Relaxed point defects in Hg2ZnCdTe4 (I-4)

Each is one defect in a periodic cell, named by the atoms that it adds and removes. Nearby atoms may have rearranged, and its site needn't be the most stable one. Unless it was free, the lattice is the bulk crystal's, which may come from another functional.

One Te vacancy (Cd6Hg12Te23Zn6, charge +2), relaxed in r2SCAN+rVV10:
47
Lattice="3.2029 -9.6086 -6.4068 3.2029 9.6086 -6.4068 9.6086 -3.2029 6.4068" pbc="T T T"
Hg 6.413 -3.254 -9.679
Cd 9.929 -0.385 -9.193
Hg 6.03 3.546 -9.196
Te 4.833 -4.865 -7.957
Te 7.847 -1.593 -7.9
Te 4.834 1.445 -7.918
Zn 6.799 -6.019 -6.802
Hg 9.624 -3.227 -6.353
Hg 3.249 -3.082 -6.386
Zn 6.433 0.029 -6.385
Zn 12.8 -0.021 -6.375
Zn 6.382 6.401 -6.366
Hg 9.598 3.198 -6.304
Te 4.897 -1.458 -4.852
Te 11.266 -1.494 -4.867
Te 7.937 1.5 -4.856
Te 4.895 4.847 -4.89
Te 7.939 -4.906 -4.796
Te 14.268 -4.926 -4.841
Hg 3.15 0.07 -3.253
Hg 9.693 -6.466 -3.214
Cd 6.378 -3.167 -3.245
Cd 12.748 -3.191 -3.238
Cd 6.429 3.188 -3.217
Hg 9.602 0.005 -3.145
Te 11.097 -11.088 -1.583
Te 1.728 -1.718 -1.593
Te 8.067 -1.707 -1.553
Te 4.757 1.636 -1.558
Te 11.155 1.715 -1.568
Te 8.126 -8.037 -1.478
Te 4.785 -4.668 -1.476
Te 11.119 -4.726 -1.546
Te 8.073 4.731 -1.546
Hg 12.433 6.018 -0.428
Zn 9.599 3.196 -0.051
Zn 9.582 -3.218 -0.044
Hg 6.498 0.018 0.014
Hg 12.774 0.017 -0.008
Te 11.194 -8.1 1.462
Te 8.094 -4.7 1.538
Te 11.099 -1.691 1.471
Te 4.697 -1.623 1.476
Te 8.146 1.67 1.522
Cd 9.63 -6.433 3.115
Hg 6.347 -3.198 3.15
Cd 9.647 -0.044 3.166

One Te vacancy (Cd6Hg12Te23Zn6, charge -2), relaxed in r2SCAN+rVV10:
47
Lattice="3.2029 -9.6086 -6.4068 3.2029 9.6086 -6.4068 9.6086 -3.2029 6.4068" pbc="T T T"
Hg 6.226 -3.055 -9.821
Cd 9.53 0.015 -9.431
Te 4.787 -4.771 -8.066
Te 4.895 1.558 -8.076
Te 7.823 -1.63 -7.904
Zn 6.387 -6.335 -6.705
Zn 6.262 0.004 -6.477
Hg 4.498 -8.158 -6.34
Hg 9.529 -3.308 -6.345
Te 14.406 -4.64 -5.127
Te 7.895 1.488 -4.963
Te 7.753 -5.027 -4.856
Te 4.816 -1.575 -4.908
Te 11.236 -1.57 -4.865
Te 4.831 4.911 -4.911
Hg 4.341 -7.629 -3.296
Cd 6.426 3.227 -3.325
Hg 9.56 -6.485 -3.18
Cd 6.243 -3.286 -3.159
Cd 12.834 -3.304 -3.227
Hg 3.075 -0.178 -3.18
Hg 9.545 -0.018 -3.209
Te 4.73 1.675 -1.679
Te 4.49 -4.841 -1.644
Te 11.084 1.699 -1.562
Te 8.046 4.71 -1.56
Te 11.071 -4.744 -1.529
Te 7.982 -1.728 -1.545
Te 8.064 -8.077 -1.399
Te 1.492 -1.559 -1.367
Te 11.209 -11.185 -1.328
Zn 3.123 -3.177 -0.115
Hg 12.812 -0.042 -0.082
Hg 6.318 -6.197 -0.02
Zn 9.544 -3.21 0.018
Hg 6.323 0.013 0.012
Zn 9.647 3.273 0.045
Zn 9.686 -9.565 0.095
Hg 12.598 -6.536 0.125
Te 11.093 -1.682 1.533
Te 8.073 1.685 1.501
Te 8.062 -4.698 1.638
Te 4.578 -1.611 1.563
Te 11.287 -8.335 1.794
Cd 9.733 -6.444 3.207
Cd 9.483 -0.069 3.235
Hg 6.388 -3.019 3.312

One Te vacancy (Cd6Hg12Te23Zn6, charge +1, atomic moments summing to 0.6 μB), relaxed in r2SCAN+rVV10:
47
Lattice="3.2029 -9.6086 -6.4068 3.2029 9.6086 -6.4068 9.6086 -3.2029 6.4068" pbc="T T T"
Hg 6.364 -3.29 -9.657
Cd 9.955 -0.384 -9.208
Hg 6.046 3.555 -9.214
Te 4.814 -4.911 -7.907
Te 7.866 -1.589 -7.92
Te 4.854 1.448 -7.928
Zn 6.77 -6.052 -6.737
Hg 9.631 -3.223 -6.374
Hg 3.253 -3.08 -6.382
Zn 6.474 0.044 -6.4
Zn 12.786 -0.013 -6.368
Hg 9.604 3.191 -6.365
Zn 6.386 6.38 -6.379
Te 11.269 -1.497 -4.852
Te 4.934 -1.441 -4.882
Te 4.895 4.85 -4.878
Te 7.954 -4.889 -4.789
Te 14.271 -4.923 -4.809
Te 7.941 1.519 -4.836
Hg 3.144 0.027 -3.268
Hg 9.702 -6.476 -3.225
Cd 6.377 -3.153 -3.25
Cd 12.738 -3.213 -3.221
Cd 6.405 3.178 -3.198
Hg 9.585 -0.002 -3.142
Te 11.052 -11.019 -1.601
Te 1.772 -1.74 -1.589
Te 11.156 1.727 -1.577
Te 8.148 -8.039 -1.486
Te 4.793 -4.652 -1.489
Te 11.1 -4.726 -1.52
Te 8.07 -1.72 -1.53
Te 4.728 1.632 -1.539
Te 8.082 4.727 -1.547
Hg 12.352 5.971 -0.544
Zn 9.575 -3.225 -0.002
Hg 6.495 0.029 0.013
Hg 12.781 0.024 -0.028
Zn 9.623 3.215 -0.041
Te 11.18 -8.086 1.467
Te 11.113 -1.673 1.478
Te 4.699 -1.632 1.463
Te 8.165 1.687 1.501
Te 8.09 -4.703 1.564
Cd 9.648 -6.412 3.13
Hg 6.353 -3.18 3.155
Cd 9.629 -0.038 3.158

One Te vacancy (Cd6Hg12Te23Zn6, charge -1, atomic moments summing to 0.6 μB), relaxed in r2SCAN+rVV10:
47
Lattice="3.2029 -9.6086 -6.4068 3.2029 9.6086 -6.4068 9.6086 -3.2029 6.4068" pbc="T T T"
Hg 6.219 -3.1 -9.804
Hg 7.319 2.041 -9.799
Cd 9.513 0.006 -9.448
Te 4.907 1.529 -8.059
Te 4.762 -4.811 -8.029
Te 7.813 -1.617 -7.922
Zn 6.393 -6.321 -6.681
Hg 9.557 -3.28 -6.356
Zn 6.285 -0.011 -6.447
Hg 4.377 -8.248 -6.259
Te 14.437 -4.659 -5.116
Te 7.778 -5.001 -4.865
Te 4.826 -1.584 -4.904
Te 11.261 -1.56 -4.868
Te 7.877 1.491 -4.921
Te 4.873 4.93 -4.898
Cd 6.385 3.207 -3.266
Hg 9.559 -6.474 -3.177
Cd 6.266 -3.289 -3.159
Cd 12.844 -3.319 -3.25
Hg 3.067 -0.183 -3.217
Hg 9.562 -0.026 -3.21
Te 4.504 -4.864 -1.677
Te 7.993 -1.724 -1.552
Te 4.68 1.64 -1.629
Te 11.091 1.711 -1.572
Te 8.052 4.707 -1.555
Te 11.087 -4.743 -1.536
Te 11.232 -11.155 -1.354
Te 8.032 -8.074 -1.429
Te 1.525 -1.541 -1.348
Zn 3.178 -3.171 -0.106
Hg 12.834 0.036 -0.066
Hg 6.285 -6.223 0.013
Zn 9.556 -3.205 -0.005
Hg 6.359 0.011 0.023
Zn 9.658 3.281 0.042
Zn 9.674 -9.553 0.085
Hg 12.59 -6.516 0.133
Te 11.128 -1.68 1.49
Te 8.08 1.707 1.498
Te 8.074 -4.7 1.609
Te 4.612 -1.61 1.571
Te 11.271 -8.322 1.787
Cd 9.722 -6.416 3.215
Cd 9.501 -0.063 3.177
Hg 6.416 -3.071 3.308

One interstitial Te atom (Cd6Hg12Te25Zn6, charge -2), loosely relaxed in r2SCAN+rVV10:
49
Lattice="3.2029 -9.6086 -6.4068 3.2029 9.6086 -6.4068 9.6086 -3.2029 6.4068" pbc="T T T"
Hg 6.576 -3.426 -9.973
Cd 9.563 -0.029 -9.633
Te 7.711 -1.563 -8.173
Te 4.94 -4.837 -7.952
Te 4.722 1.64 -7.964
Hg 9.34 -3.158 -6.633
Zn 6.15 -0.087 -6.648
Zn 6.478 -6.382 -6.492
Hg 3.251 -3.244 -6.357
Hg 15.867 -3.107 -6.346
Hg 9.524 3.17 -6.335
Zn 6.398 6.256 -6.296
Hg 3.75 3.05 -5.802
Te 11.274 -1.581 -5.214
Te 7.965 1.093 -5.216
Te 4.954 -7.893 -4.939
Te 7.913 -4.86 -4.879
Te 4.794 -1.458 -4.837
Te 5.74 4.542 -4.444
Te 14.319 -4.247 -4.336
Hg 9.641 -0.465 -3.362
Cd 6.355 -3.184 -3.257
Hg 3.229 -6.449 -3.231
Hg 9.599 -6.439 -3.228
Cd 12.63 3.131 -3.241
Hg 9.509 6.423 -3.113
Cd 12.334 -2.881 -3.029
Cd 7.414 2.753 -3.022
Hg 3.084 -0.12 -2.827
Te 10.305 1.931 -2.276
Te 4.858 1.805 -1.69
Te 11.177 -11.023 -1.649
Te 8.037 -8.077 -1.578
Te 4.716 -4.726 -1.578
Te 7.999 -1.706 -1.493
Te 11.031 -4.75 -1.447
Te 1.497 -1.854 -1.357
Te 8.169 4.831 -1.235
Zn 9.658 -9.528 -0.104
Hg 6.353 0.172 0.029
Zn 9.563 -3.158 0.055
Te 12.029 2.31 0.343
Zn 9.803 3.689 0.545
Te 7.998 -4.65 1.518
Te 4.733 -1.649 1.496
Te 8.166 1.787 1.53
Te 11.086 -8.09 1.561
Te 11.202 -1.791 1.632
Cd 9.74 0.074 3.116

One interstitial Te atom (Cd6Hg12Te25Zn6, charge -1, atomic moments summing to 0.6 μB), relaxed in r2SCAN+rVV10:
49
Lattice="3.2029 -9.6086 -6.4068 3.2029 9.6086 -6.4068 9.6086 -3.2029 6.4068" pbc="T T T"
Hg 6.364 -3.377 -10.033
Cd 9.561 -0.068 -9.566
Te 7.738 -1.591 -8.09
Te 4.976 -4.862 -7.955
Te 4.831 1.684 -7.876
Hg 9.451 -3.245 -6.7
Zn 6.312 -0.024 -6.559
Zn 6.443 -6.358 -6.365
Hg 3.321 -3.172 -6.444
Hg 15.924 -3.152 -6.4
Zn 6.443 6.329 -6.353
Hg 9.567 3.257 -6.322
Hg 3.589 3.014 -5.762
Te 11.337 -1.682 -5.142
Te 7.96 1.326 -5.041
Te 4.946 -7.947 -4.893
Te 7.942 -4.827 -4.852
Te 4.867 -1.442 -4.846
Te 5.447 4.751 -4.524
Te 14.313 -4.377 -4.446
Hg 9.612 -0.442 -3.439
Hg 3.275 -6.436 -3.221
Cd 6.413 -3.14 -3.224
Hg 9.491 -6.424 -3.13
Hg 9.549 6.332 -3.125
Cd 6.862 2.837 -2.993
Cd 12.519 -2.878 -2.925
Hg 3.139 -0.211 -2.926
Te 10.543 2.018 -2.537
Te 11.127 -11.09 -1.603
Te 4.75 -4.69 -1.575
Te 8 -8.109 -1.487
Te 11.059 -4.721 -1.461
Te 8.041 -1.612 -1.496
Te 4.725 1.703 -1.531
Te 1.521 -1.86 -1.406
Te 8.195 4.655 -1.339
Zn 9.634 -9.571 -0.043
Zn 9.616 -3.086 -0.011
Te 11.839 2.229 -0.016
Hg 6.372 0.127 0.113
Zn 9.667 3.563 0.576
Te 11.238 -8.126 1.443
Te 8.076 -4.586 1.466
Te 4.742 -1.684 1.561
Te 11.163 -1.796 1.703
Te 8.084 1.757 1.675
Cd 9.674 -6.397 2.937
Cd 9.685 0.041 3.225

One interstitial Hg atom (Cd6Hg13Te24Zn6, charge +2), relaxed in r2SCAN+rVV10:
49
Lattice="3.2029 -9.6086 -6.4068 3.2029 9.6086 -6.4068 9.6086 -3.2029 6.4068" pbc="T T T"
Hg 6.367 -3.038 -9.425
Te 5.127 1.472 -8.136
Te 4.874 -4.812 -7.886
Te 8.013 -1.443 -7.882
Hg 3.198 -9.492 -6.372
Zn 6.387 -6.345 -6.374
Hg 9.581 -3.207 -6.35
Zn 6.448 -0.023 -6.369
Hg 9.609 3.15 -6.402
Hg 3.194 4.706 -6.387
Te 14.387 -4.905 -4.922
Te 11.39 -1.561 -4.923
Te 4.86 -1.483 -4.864
Te 7.946 1.492 -4.851
Te 4.847 -7.826 -4.832
Te 7.876 -4.825 -4.837
Te 5.111 5.081 -4.597
Hg 9.514 -0.315 -3.354
Hg 3.29 -6.017 -3.343
Cd 12.868 -3.261 -3.257
Cd 6.39 -9.504 -3.203
Hg 9.578 -6.317 -3.195
Cd 6.366 -3.152 -3.172
Cd 6.458 3.046 -3.108
Hg 3.239 -0.124 -3.033
Te 10.863 1.791 -1.761
Te 11.143 -11.073 -1.557
Te 8.013 4.801 -1.563
Te 8.106 -8.045 -1.546
Te 11.113 -4.63 -1.542
Te 8.01 -1.643 -1.47
Te 4.656 1.713 -1.49
Te 4.747 -4.664 -1.444
Te 1.608 -1.719 -1.44
Zn 9.613 -9.574 -0.048
Hg 12.756 -6.324 0.001
Zn 9.476 -3.251 -0.022
Zn 3.28 -3.09 0.043
Hg 12.773 -1.471 0.026
Zn 9.546 3.34 -0.044
Hg 6.417 0.141 0.065
Te 11.023 -7.975 1.498
Te 7.948 -4.681 1.522
Te 8.096 1.824 1.525
Te 4.735 -1.538 1.551
Te 10.86 -1.865 1.801
Cd 9.543 -6.27 3.153
Hg 6.342 -3.105 3.225
Cd 9.545 0.218 3.261

Te in place of one Zn atom (Cd6Hg12Te25Zn5, charge +1, atomic moments summing to 0.6 μB), relaxed in r2SCAN+rVV10:
48
Lattice="3.2029 -9.6086 -6.4068 3.2029 9.6086 -6.4068 9.6086 -3.2029 6.4068" pbc="T T T"
Hg 6.434 -3.237 -9.659
Te 8.269 -1.739 -8.124
Te 4.661 1.804 -8.104
Te 4.908 -4.861 -7.943
Te 5.973 -0.455 -6.802
Zn 6.414 -6.384 -6.418
Hg 15.988 -3.207 -6.377
Hg 9.751 -3.38 -6.277
Hg 9.66 3.199 -6.309
Te 4.892 -7.91 -4.906
Te 11.256 -1.487 -4.904
Te 7.928 1.484 -4.908
Te 4.956 4.866 -4.876
Te 7.911 -4.902 -4.839
Te 14.334 -4.892 -4.844
Te 4.587 -1.716 -4.572
Cd 6.52 -9.512 -3.306
Hg 3.312 -6.284 -3.265
Cd 12.764 -3.181 -3.282
Hg 9.636 -6.393 -3.169
Hg 9.583 0.033 -3.197
Cd 6.466 3.167 -3.228
Cd 6.485 -3.233 -3.115
Hg 3.076 0.186 -2.993
Te 11.116 1.732 -1.562
Te 8.147 4.681 -1.566
Te 11.163 -11.116 -1.54
Te 8.102 -8.065 -1.526
Te 4.773 -4.735 -1.475
Te 11.167 -4.69 -1.535
Te 1.651 -1.701 -1.491
Te 8.128 -1.665 -1.511
Te 4.794 1.737 -1.487
Zn 9.587 -9.649 -0.061
Hg 12.704 -6.515 -0.037
Zn 3.219 -3.195 -0.017
Zn 9.629 -3.206 -0.009
Hg 6.448 -0.001 0.04
Zn 9.632 3.209 0.004
Hg 12.684 0.173 0.148
Te 11.049 -8.142 1.533
Te 4.758 -1.7 1.508
Te 11.109 -1.67 1.545
Te 8.107 1.715 1.542
Te 8.126 -4.688 1.554
Cd 9.625 -6.388 3.191
Hg 6.429 -3.174 3.222
Cd 9.611 0.038 3.205

Hg in place of one Te atom (Cd6Hg13Te23Zn6, charge -2), loosely relaxed in r2SCAN+rVV10:
48
Lattice="3.2029 -9.6086 -6.4068 3.2029 9.6086 -6.4068 9.6086 -3.2029 6.4068" pbc="T T T"
Hg 6.328 0.117 -12.016
Hg 6.288 -3.198 -9.698
Cd 9.445 0.171 -9.478
Hg 7.451 2.086 -9.145
Te 4.86 -4.857 -7.963
Te 4.798 1.548 -7.984
Te 7.838 -1.597 -7.944
Zn 6.701 -6.191 -6.597
Zn 6.271 -0.019 -6.467
Hg 9.705 -3.11 -6.42
Hg 5.182 -7.768 -5.473
Te 7.943 1.527 -5.071
Te 4.83 4.958 -4.979
Te 14.009 -5.044 -4.865
Te 8.016 -4.757 -4.875
Te 4.826 -1.51 -4.856
Te 11.347 -1.429 -4.895
Cd 6.454 3.244 -3.446
Hg 9.523 0.012 -3.28
Hg 9.599 -6.406 -3.216
Cd 6.323 -3.224 -3.198
Cd 12.71 -3.22 -3.174
Hg 3.066 -0.05 -3.155
Te 4.799 1.751 -1.759
Te 11.087 1.733 -1.665
Te 8.033 4.771 -1.679
Te 4.568 -4.697 -1.605
Te 8.019 -1.669 -1.557
Te 11.13 -11.149 -1.458
Te 8.114 -8.02 -1.463
Te 11.066 -4.728 -1.461
Te 1.446 -1.587 -1.507
Zn 3.088 -3.077 -0.152
Zn 9.448 3.14 -0.161
Hg 6.432 -6.148 -0.078
Hg 6.29 0.041 -0.05
Hg 12.724 0.051 -0.058
Zn 9.755 -9.469 0.017
Zn 9.528 -3.172 0.021
Hg 12.705 -6.493 0.123
Te 11.076 -1.636 1.52
Te 4.463 -1.483 1.5
Te 8.018 1.636 1.485
Te 8.051 -4.633 1.638
Te 11.378 -8.344 1.733
Cd 9.761 -6.472 3.058
Hg 6.294 -2.893 3.172
Cd 9.529 -0.014 3.244

Hg in place of one Te atom (Cd6Hg13Te23Zn6, charge -4), loosely relaxed in r2SCAN+rVV10:
48
Lattice="3.2029 -9.6086 -6.4068 3.2029 9.6086 -6.4068 9.6086 -3.2029 6.4068" pbc="T T T"
Hg 6.19 -3.035 -9.859
Hg 6.892 2.131 -9.835
Cd 9.332 -0.149 -9.481
Te 4.701 -4.721 -8.114
Te 7.773 -1.714 -7.813
Te 4.731 1.522 -7.779
Zn 6.305 -6.173 -6.688
Zn 6.316 -0.012 -6.379
Hg 9.875 -2.99 -6.144
Hg 3.934 -8.974 -6.022
Te 7.946 -4.711 -5.059
Te 14.262 -4.652 -5.127
Te 7.982 1.504 -4.964
Te 4.871 4.955 -4.918
Hg 6.205 -7.735 -4.766
Te 4.838 -1.551 -4.827
Te 11.506 -1.257 -4.698
Cd 6.441 3.21 -3.357
Hg 9.23 -6.507 -3.31
Cd 6.339 -3.312 -3.186
Cd 12.851 -3.257 -3.153
Hg 3.035 -0.163 -3.139
Hg 9.498 -0.017 -3.117
Te 4.656 1.757 -1.756
Te 4.615 -4.891 -1.664
Te 10.936 -4.722 -1.679
Te 8.011 4.758 -1.593
Te 1.549 -1.804 -1.492
Te 7.917 -1.668 -1.48
Te 11.077 1.72 -1.514
Te 11.124 -11.216 -1.418
Te 8.091 -8.208 -1.42
Zn 3.289 -3.242 -0.174
Hg 6.452 -6.268 -0.123
Zn 9.848 -9.429 0.043
Hg 12.568 -6.29 0.031
Zn 9.551 -3.191 -0.039
Zn 9.535 3.28 -0.011
Hg 12.683 -0.002 0.127
Hg 6.078 0.095 0.06
Te 7.967 1.701 1.472
Te 8.189 -4.812 1.559
Te 4.666 -1.803 1.567
Te 10.965 -1.704 1.625
Te 11.486 -8.255 1.671
Cd 9.766 -6.626 3.122
Hg 6.499 -3.175 3.188
Cd 9.367 -0.018 3.245

Hg in place of one Te atom (Cd6Hg13Te23Zn6, charge +1, atomic moments summing to 0.5 μB), loosely relaxed in r2SCAN+rVV10:
48
Lattice="3.2029 -9.6086 -6.4068 3.2029 9.6086 -6.4068 9.6086 -3.2029 6.4068" pbc="T T T"
Hg 6.288 -3.212 -9.692
Cd 9.697 -0.091 -9.45
Hg 6.359 3.35 -9.368
Te 7.877 -1.574 -7.969
Te 4.866 1.471 -7.981
Te 4.795 -4.902 -7.932
Zn 6.652 -6.135 -6.657
Zn 6.435 0.01 -6.45
Hg 3.405 -9.47 -6.428
Hg 9.63 -3.214 -6.375
Zn 12.794 -0.046 -6.429
Zn 6.33 6.36 -6.429
Hg 3.185 -3.132 -6.346
Hg 9.623 3.204 -6.288
Te 14.35 -4.826 -4.959
Te 4.903 -1.47 -4.89
Te 11.268 -1.504 -4.863
Te 7.9 1.505 -4.868
Te 4.87 4.859 -4.851
Te 7.926 -4.905 -4.804
Hg 4.943 -7.831 -4.727
Cd 12.793 -3.248 -3.27
Hg 9.507 6.432 -3.258
Hg 9.689 -6.475 -3.205
Cd 6.388 -3.148 -3.243
Hg 3.113 -0.05 -3.229
Hg 9.577 -0.004 -3.169
Cd 6.35 3.145 -3.189
Te 11.072 -11.157 -1.576
Te 1.651 -1.791 -1.61
Te 11.126 1.69 -1.559
Te 8.036 4.706 -1.573
Te 8.089 -8.045 -1.498
Te 4.824 -4.666 -1.467
Te 11.126 -4.72 -1.546
Te 8.071 -1.705 -1.528
Te 4.671 1.601 -1.506
Zn 9.627 3.257 -0.05
Zn 9.615 -3.215 -0.014
Hg 6.473 0.012 0.048
Hg 12.817 0.025 -0.026
Te 11.204 -8.194 1.491
Te 11.142 -1.681 1.492
Te 4.623 -1.622 1.461
Te 8.157 1.7 1.505
Te 8.109 -4.701 1.568
Cd 9.617 -6.506 3.11
Cd 9.577 -0.072 3.177

Hg in place of one Te atom (Cd6Hg13Te23Zn6, charge -1, atomic moments summing to 0.6 μB), relaxed in r2SCAN+rVV10:
48
Lattice="3.2029 -9.6086 -6.4068 3.2029 9.6086 -6.4068 9.6086 -3.2029 6.4068" pbc="T T T"
Hg 6.358 -3.166 -9.654
Cd 9.461 0.164 -9.454
Hg 7.485 2.123 -9.206
Te 4.822 -4.803 -7.964
Te 4.848 1.583 -7.978
Te 7.861 -1.569 -7.888
Zn 6.611 -6.197 -6.667
Zn 6.267 0.002 -6.439
Hg 9.626 -3.171 -6.341
Hg 15.845 -3.191 -6.336
Hg 5.038 -7.877 -5.574
Te 7.934 1.532 -5.019
Te 14.172 -4.914 -4.865
Te 4.835 -1.526 -4.859
Te 11.303 -1.46 -4.865
Te 4.848 4.949 -4.927
Te 7.912 -4.858 -4.843
Cd 6.464 3.243 -3.381
Hg 9.611 -6.411 -3.186
Cd 6.311 -3.227 -3.167
Cd 12.752 -3.177 -3.151
Hg 3.123 -0.006 -3.199
Hg 9.516 0.021 -3.24
Te 4.793 1.735 -1.7
Te 11.03 -11.025 -1.553
Te 4.552 -4.715 -1.592
Te 1.562 -1.677 -1.586
Te 11.086 1.731 -1.613
Te 8.027 4.769 -1.6
Te 11.084 -4.71 -1.478
Te 8.014 -1.672 -1.536
Te 8.099 -8.01 -1.442
Hg 6.393 -6.167 -0.054
Zn 3.142 -3.107 -0.057
Hg 12.764 0.053 -0.05
Zn 9.537 3.215 -0.092
Zn 9.537 -3.174 0.016
Hg 6.349 0.054 -0.006
Zn 9.681 -9.449 0.098
Hg 12.646 -6.467 0.166
Te 11.094 -1.643 1.511
Te 4.509 -1.472 1.529
Te 8.068 1.7 1.5
Te 8.056 -4.644 1.63
Te 11.363 -8.353 1.758
Cd 9.687 -6.514 3.055
Hg 6.264 -3.017 3.171
Cd 9.585 0.014 3.199

Hg in place of one Te atom (Cd6Hg13Te23Zn6, charge -3, atomic moments summing to 0.6 μB), relaxed in r2SCAN+rVV10:
48
Lattice="3.2029 -9.6086 -6.4068 3.2029 9.6086 -6.4068 9.6086 -3.2029 6.4068" pbc="T T T"
Hg 6.185 -3.08 -9.807
Hg 6.988 1.895 -9.632
Cd 9.419 -0.02 -9.342
Te 4.779 -4.813 -8.055
Te 7.773 -1.674 -7.844
Te 4.704 1.482 -7.814
Zn 6.579 -6.179 -6.782
Zn 6.296 -0.017 -6.374
Hg 9.8 -3.038 -6.291
Hg 3.716 -8.755 -6.074
Te 14.311 -4.674 -5.104
Te 7.974 -4.737 -4.984
Te 7.971 1.496 -4.981
Hg 6.137 -7.722 -4.868
Te 4.862 4.96 -4.914
Te 4.828 -1.567 -4.826
Te 11.419 -1.368 -4.756
Cd 6.464 3.23 -3.384
Hg 9.401 -6.468 -3.27
Cd 6.295 -3.325 -3.169
Cd 12.804 -3.311 -3.179
Hg 3.022 -0.157 -3.164
Hg 9.511 -0.021 -3.144
Te 4.756 1.693 -1.793
Te 4.528 -4.891 -1.68
Te 11.02 -4.787 -1.569
Te 11.068 1.73 -1.552
Te 8.031 4.747 -1.599
Te 11.028 -11.146 -1.506
Te 7.959 -1.722 -1.51
Te 8.102 -8.106 -1.398
Te 1.488 -1.674 -1.439
Zn 3.203 -3.2 -0.182
Hg 6.391 -6.218 -0.108
Zn 9.549 -3.228 -0.014
Hg 6.225 0.043 0.031
Zn 9.565 3.288 -0.006
Zn 9.786 -9.461 0.08
Hg 12.645 -6.448 0.105
Hg 12.697 0.05 0.079
Te 4.55 -1.664 1.533
Te 8.02 1.704 1.475
Te 8.118 -4.765 1.588
Te 11.008 -1.698 1.575
Te 11.418 -8.324 1.76
Cd 9.758 -6.544 3.147
Hg 6.354 -3.11 3.13
Cd 9.43 -0.028 3.22

Cd in place of one Te atom (Cd7Hg12Te23Zn6, charge +2), relaxed in r2SCAN+rVV10:
48
Lattice="3.2029 -9.6086 -6.4068 3.2029 9.6086 -6.4068 9.6086 -3.2029 6.4068" pbc="T T T"
Hg 6.449 -3.195 -9.711
Hg 6.202 3.397 -9.377
Cd 9.797 -0.261 -9.317
Te 4.834 -4.835 -7.98
Te 4.847 1.468 -7.955
Te 7.854 -1.572 -7.899
Zn 6.569 -6.172 -6.619
Hg 3.212 -3.087 -6.415
Zn 6.397 0.028 -6.398
Zn 12.774 -0.013 -6.399
Zn 6.394 6.371 -6.392
Hg 9.586 -3.258 -6.337
Hg 9.567 3.193 -6.288
Cd 4.511 -7.642 -5.206
Te 4.877 -1.471 -4.867
Te 11.238 -1.492 -4.882
Te 4.894 4.845 -4.895
Te 7.884 -4.935 -4.795
Te 14.296 -4.87 -4.849
Te 7.882 1.51 -4.84
Hg 3.169 0.082 -3.264
Hg 9.68 -6.461 -3.215
Cd 6.39 -3.15 -3.243
Cd 12.737 -3.179 -3.235
Hg 9.587 0.023 -3.164
Cd 6.39 3.205 -3.174
Te 11.076 -11.097 -1.589
Te 1.739 -1.683 -1.565
Te 8.051 -1.674 -1.553
Te 11.152 1.722 -1.572
Te 8.078 -8.031 -1.508
Te 4.787 -4.695 -1.522
Te 11.091 -4.702 -1.55
Te 4.693 1.671 -1.516
Te 8.064 4.75 -1.539
Hg 12.605 6.197 -0.265
Zn 9.631 3.227 -0.058
Zn 9.563 -3.19 -0.038
Hg 12.777 0.018 -0.024
Hg 6.483 0.06 -0.007
Te 11.159 -8.084 1.471
Te 8.087 -4.7 1.534
Te 11.095 -1.673 1.476
Te 4.666 -1.588 1.455
Te 8.147 1.709 1.505
Hg 6.308 -3.201 3.109
Cd 9.633 -6.391 3.156
Cd 9.617 -0.017 3.163

Cd in place of one Te atom (Cd7Hg12Te23Zn6, charge -2), relaxed in r2SCAN+rVV10:
48
Lattice="3.2029 -9.6086 -6.4068 3.2029 9.6086 -6.4068 9.6086 -3.2029 6.4068" pbc="T T T"
Hg 6.292 0.234 -12.17
Hg 6.283 -3.199 -9.677
Cd 9.496 0.148 -9.409
Hg 7.399 2.006 -9.104
Te 4.902 -4.895 -7.94
Te 7.862 -1.621 -7.913
Te 4.795 1.509 -7.925
Zn 6.681 -6.296 -6.532
Hg 9.749 -3.117 -6.373
Zn 6.294 -0.055 -6.426
Hg 3.141 -3.31 -6.285
Cd 5.191 -7.831 -5.312
Te 7.976 1.503 -5.059
Te 14.087 -5.009 -4.904
Te 8.035 -4.778 -4.891
Te 11.383 -1.426 -4.861
Te 4.856 4.951 -4.95
Te 4.852 -1.548 -4.822
Cd 6.479 3.217 -3.443
Hg 9.627 -6.4 -3.225
Cd 6.364 -3.267 -3.18
Cd 12.75 -3.252 -3.179
Hg 9.539 -0.008 -3.243
Hg 3.095 -0.073 -3.135
Te 4.819 1.736 -1.758
Te 8.038 4.756 -1.667
Te 4.566 -4.734 -1.621
Te 11.108 1.724 -1.649
Te 11.079 -11.125 -1.522
Te 11.103 -4.745 -1.454
Te 8.032 -1.687 -1.532
Te 1.452 -1.61 -1.511
Te 8.139 -8 -1.449
Zn 3.092 -3.11 -0.163
Hg 6.425 -6.15 -0.074
Zn 9.48 3.153 -0.145
Zn 9.76 -9.468 0.025
Zn 9.567 -3.178 0.025
Hg 6.3 0.048 -0.03
Hg 12.744 0.067 -0.019
Te 11.108 -1.653 1.534
Te 4.456 -1.493 1.491
Te 8.055 1.636 1.487
Te 8.072 -4.647 1.631
Te 11.398 -8.357 1.727
Cd 9.772 -6.495 3.052
Hg 6.271 -2.949 3.136
Cd 9.568 -0.015 3.245
